Relaxed structures: Fm-3m SrF2(111) on Ibam SiS2(100)

7 cells of SrF2(111) on 2 of SiS2(100), with [12-3] along [01-1]; the film is strained by +2.3% and +1.5% in the plane and −1.6% along its normal. The learned potential PET-MAD placed the film on the substrate, for up to three pairs of terminations. DFT then relaxed up to 6 Å on each side of the interface, with the rest of the substrate held and the rest of the film rigid, and the same atoms of each slab alone.

The interface (84 F, 56 S, 28 Si and 42 Sr atoms), relaxed in r2SCAN+rVV10:
210
Lattice="5.5245 9.4937 0 -5.5245 9.4937 0 0 0 53.76" pbc="T T F"
S 0.016 1.127 7.105
S -2.745 8.351 7.096
S 2.779 8.351 7.096
S 0.016 10.62 7.105
Si -4.126 9.482 8.263
Si -1.364 9.481 8.264
Si 1.398 9.482 8.263
Si 4.161 9.481 8.264
S 0.018 8.331 9.41
S -2.745 10.623 9.418
S 2.78 10.623 9.418
S 0.018 17.824 9.41
S 0.009 3.622 9.96
S -2.753 5.869 9.967
S 2.771 5.869 9.967
S 0.009 13.116 9.96
Si -1.373 4.742 11.136
Si 1.39 4.743 11.136
Si -1.373 14.235 11.136
Si 1.39 14.236 11.136
S 0.009 5.869 12.306
S -2.753 13.1 12.297
S 2.772 13.1 12.297
S 0.009 15.363 12.306
S 0 1.128 12.765
S -2.762 8.365 12.765
S 2.762 8.365 12.765
S 0 10.622 12.765
Si -4.143 9.494 13.932
Si -1.381 9.494 13.932
Si 1.381 9.494 13.932
Si 4.143 9.494 13.932
S 0 8.365 15.1
S -2.762 10.622 15.1
S 2.762 10.622 15.1
S 0 17.859 15.1
S 0 3.619 15.555
S -2.762 5.875 15.555
S 2.762 5.875 15.555
S 0 13.112 15.555
Si -1.381 4.747 16.722
Si 1.381 4.747 16.722
Si -1.381 14.24 16.722
Si 1.381 14.241 16.722
S 0 5.875 17.89
S -2.762 13.112 17.89
S 2.762 13.112 17.89
S 0 15.369 17.89
S 0 1.128 18.345
S -2.762 8.365 18.345
S 2.762 8.365 18.345
S 0 10.622 18.345
Si -4.143 9.494 19.512
Si -1.381 9.494 19.512
Si 1.381 9.494 19.512
Si 4.143 9.494 19.512
S 0 8.365 20.679
S -2.762 10.622 20.679
S 2.762 10.622 20.679
S 0 17.859 20.679
S 0.004 3.603 21.122
S -2.755 5.872 21.135
S 2.769 5.876 21.121
S 0.009 13.112 21.129
Si -1.374 4.735 22.296
Si 1.388 4.739 22.285
Si -1.375 14.242 22.295
Si 1.388 14.237 22.305
S 0.009 5.856 23.465
S -2.756 13.118 23.465
S 2.769 13.115 23.48
S 0.004 15.357 23.48
S 2.834 8.329 24.022
S -2.821 8.386 23.99
S 0.048 10.594 23.951
S -0.025 1.231 24.107
Si 1.383 9.423 25.137
Si -1.367 9.485 25.094
Si 4.145 9.51 25.228
Si -4.129 9.566 25.2
S -0.034 8.231 26.188
S -2.672 10.73 26.232
S 2.691 10.548 26.386
S 0.042 17.904 26.379
F -1.14 2.143 28.727
F 3.526 7.557 28.703
F 0.382 10.319 28.748
F 1.189 14.344 28.74
F -0.402 6.189 28.759
F -3.531 8.876 28.803
F -2.764 12.995 28.758
Sr 0.406 3.948 29.516
Sr -2.758 6.638 29.529
Sr 1.177 8.024 29.499
Sr 5.129 9.365 29.518
Sr -1.973 10.725 29.525
Sr 1.979 12.09 29.507
Sr -1.186 14.795 29.504
F -1.967 4.38 30.321
F 1.977 5.766 30.312
F -1.167 8.461 30.317
F 2.768 9.824 30.302
F -4.336 11.17 30.317
F -0.39 12.543 30.317
F 0.379 16.592 30.315
F 0.395 3.946 31.966
F -2.767 6.654 31.97
F 1.184 8.019 31.958
F 5.124 9.369 31.97
F -1.975 10.726 31.974
F 1.97 12.081 31.961
F -1.191 14.796 31.962
Sr -1.973 4.392 32.777
Sr 1.973 5.755 32.771
Sr -1.183 8.465 32.774
Sr 2.759 9.821 32.77
Sr -4.341 11.176 32.775
Sr -0.396 12.536 32.772
Sr 0.39 16.601 32.774
F -1.183 2.134 33.566
F -0.394 6.203 33.566
F 3.552 7.559 33.566
F -3.551 8.915 33.566
F 0.395 10.272 33.566
F -2.761 12.984 33.566
F 1.185 14.34 33.566
F -1.977 4.399 35.247
F 1.969 5.755 35.247
F -1.188 8.468 35.247
F 2.758 9.824 35.247
F -4.345 11.18 35.247
F -0.399 12.537 35.247
F 0.391 16.605 35.247
Sr -1.185 2.137 36.047
Sr -0.396 6.206 36.047
Sr 3.55 7.562 36.047
Sr -3.553 8.918 36.047
Sr 0.393 10.275 36.047
Sr -2.764 12.987 36.047
Sr 1.182 14.343 36.047
F 0.395 3.942 36.847
F -2.761 6.655 36.847
F 1.185 8.011 36.847
F 5.131 9.367 36.847
F -1.972 10.724 36.847
F 1.974 12.08 36.847
F -1.183 14.792 36.847
F -1.188 2.139 38.528
F -0.399 6.207 38.528
F 3.547 7.564 38.528
F -3.556 8.92 38.528
F 0.391 10.276 38.528
F -2.766 12.989 38.528
F 1.18 14.345 38.528
Sr 0.393 3.945 39.328
Sr -2.764 6.658 39.328
Sr 1.182 8.014 39.328
Sr 5.128 9.37 39.328
Sr -1.975 10.727 39.328
Sr 1.971 12.083 39.328
Sr -1.185 14.795 39.328
F -1.972 4.395 40.128
F 1.974 5.751 40.128
F -1.183 8.463 40.128
F 2.763 9.819 40.128
F -4.34 11.176 40.128
F -0.394 12.532 40.128
F 0.395 16.601 40.128
F 0.391 3.947 41.809
F -2.766 6.659 41.809
F 1.18 8.016 41.809
F 5.126 9.372 41.809
F -1.977 10.728 41.809
F 1.969 12.084 41.809
F -1.188 14.797 41.809
Sr -1.979 4.398 42.612
Sr 1.967 5.754 42.612
Sr -1.19 8.466 42.612
Sr 2.756 9.822 42.612
Sr -4.347 11.179 42.612
Sr -0.401 12.535 42.612
Sr 0.388 16.604 42.612
F -1.182 2.135 43.419
F -0.393 6.204 43.419
F 3.553 7.56 43.419
F -3.55 8.916 43.419
F 0.396 10.273 43.419
F -2.761 12.985 43.419
F 1.185 14.341 43.419
F -1.977 4.399 45.071
F 1.969 5.756 45.071
F -1.188 8.468 45.071
F 2.758 9.825 45.071
F -4.345 11.181 45.071
F -0.399 12.537 45.071
F 0.391 16.606 45.071
Sr -1.186 2.137 45.874
Sr -0.397 6.206 45.874
Sr 3.549 7.562 45.874
Sr -3.554 8.918 45.874
Sr 0.392 10.274 45.874
Sr -2.765 12.987 45.874
Sr 1.181 14.343 45.874
F 0.395 3.946 46.647
F -2.762 6.659 46.647
F 1.184 8.015 46.647
F 5.13 9.371 46.647
F -1.973 10.728 46.647
F 1.973 12.084 46.647
F -1.184 14.796 46.647

The strained slab of Fm-3m SrF2(111) alone (84 F and 42 Sr atoms), relaxed in r2SCAN+rVV10:
126
Lattice="5.5245 9.4937 0 -5.5245 9.4937 0 0 0 32" pbc="T T F"
F -1.183 2.128 7.04
F -0.393 6.197 7.039
F 3.552 7.555 7.039
F -3.549 8.91 7.04
F 0.396 10.267 7.04
F -2.762 12.98 7.038
F 1.185 14.336 7.039
Sr 0.394 3.936 7.815
Sr -2.762 6.649 7.814
Sr 1.183 8.006 7.815
Sr 5.127 9.362 7.814
Sr -1.975 10.718 7.814
Sr 1.971 12.076 7.814
Sr -1.185 14.787 7.815
F -1.97 4.388 8.617
F 1.976 5.745 8.618
F -1.181 8.458 8.618
F 2.766 9.813 8.618
F -4.338 11.169 8.619
F -0.39 12.527 8.618
F 0.399 16.594 8.618
F 0.391 3.943 10.27
F -2.767 6.655 10.27
F 1.179 8.012 10.27
F 5.126 9.367 10.268
F -1.977 10.725 10.269
F 1.969 12.082 10.268
F -1.188 14.793 10.269
Sr -1.976 4.394 11.077
Sr 1.971 5.75 11.078
Sr -1.186 8.463 11.078
Sr 2.759 9.819 11.078
Sr -4.344 11.175 11.078
Sr -0.398 12.532 11.079
Sr 0.391 16.6 11.078
F -1.183 2.132 11.88
F -0.394 6.201 11.88
F 3.552 7.557 11.88
F -3.551 8.914 11.88
F 0.395 10.27 11.88
F -2.762 12.982 11.88
F 1.184 14.338 11.88
F -1.978 4.397 13.562
F 1.969 5.753 13.562
F -1.188 8.466 13.562
F 2.758 9.822 13.562
F -4.345 11.178 13.562
F -0.399 12.535 13.562
F 0.39 16.603 13.562
Sr -1.186 2.135 14.362
Sr -0.397 6.204 14.362
Sr 3.549 7.56 14.362
Sr -3.554 8.917 14.362
Sr 0.393 10.273 14.362
Sr -2.764 12.985 14.362
Sr 1.182 14.341 14.362
F 0.395 3.941 15.161
F -2.762 6.653 15.161
F 1.184 8.009 15.161
F 5.13 9.366 15.161
F -1.973 10.722 15.161
F 1.973 12.078 15.161
F -1.184 14.791 15.161
F -1.188 2.137 16.843
F -0.399 6.205 16.843
F 3.547 7.562 16.843
F -3.556 8.918 16.843
F 0.39 10.274 16.843
F -2.767 12.987 16.843
F 1.179 14.343 16.843
Sr 0.393 3.944 17.643
Sr -2.764 6.656 17.643
Sr 1.182 8.012 17.643
Sr 5.128 9.369 17.643
Sr -1.975 10.725 17.643
Sr 1.971 12.081 17.643
Sr -1.186 14.794 17.643
F -1.973 4.393 18.442
F 1.973 5.749 18.442
F -1.183 8.461 18.442
F 2.763 9.818 18.442
F -4.34 11.174 18.442
F -0.394 12.53 18.442
F 0.395 16.599 18.442
F 0.39 3.945 20.123
F -2.767 6.658 20.123
F 1.179 8.014 20.123
F 5.125 9.37 20.123
F -1.977 10.726 20.123
F 1.969 12.083 20.123
F -1.188 14.795 20.123
Sr -1.98 4.396 20.926
Sr 1.967 5.752 20.926
Sr -1.19 8.464 20.926
Sr 2.756 9.821 20.926
Sr -4.347 11.177 20.926
Sr -0.401 12.533 20.926
Sr 0.388 16.602 20.926
F -1.183 2.133 21.733
F -0.394 6.202 21.733
F 3.553 7.558 21.733
F -3.55 8.914 21.733
F 0.396 10.271 21.733
F -2.761 12.983 21.733
F 1.185 14.339 21.733
F -1.978 4.398 23.385
F 1.968 5.754 23.385
F -1.188 8.466 23.385
F 2.758 9.823 23.385
F -4.345 11.179 23.385
F -0.399 12.535 23.385
F 0.39 16.604 23.385
Sr -1.187 2.135 24.188
Sr -0.398 6.204 24.188
Sr 3.548 7.56 24.188
Sr -3.554 8.916 24.188
Sr 0.392 10.273 24.188
Sr -2.765 12.985 24.188
Sr 1.181 14.341 24.188
F 0.394 3.945 24.962
F -2.763 6.657 24.962
F 1.183 8.014 24.962
F 5.129 9.37 24.962
F -1.974 10.726 24.962
F 1.973 12.082 24.962
F -1.184 14.795 24.962
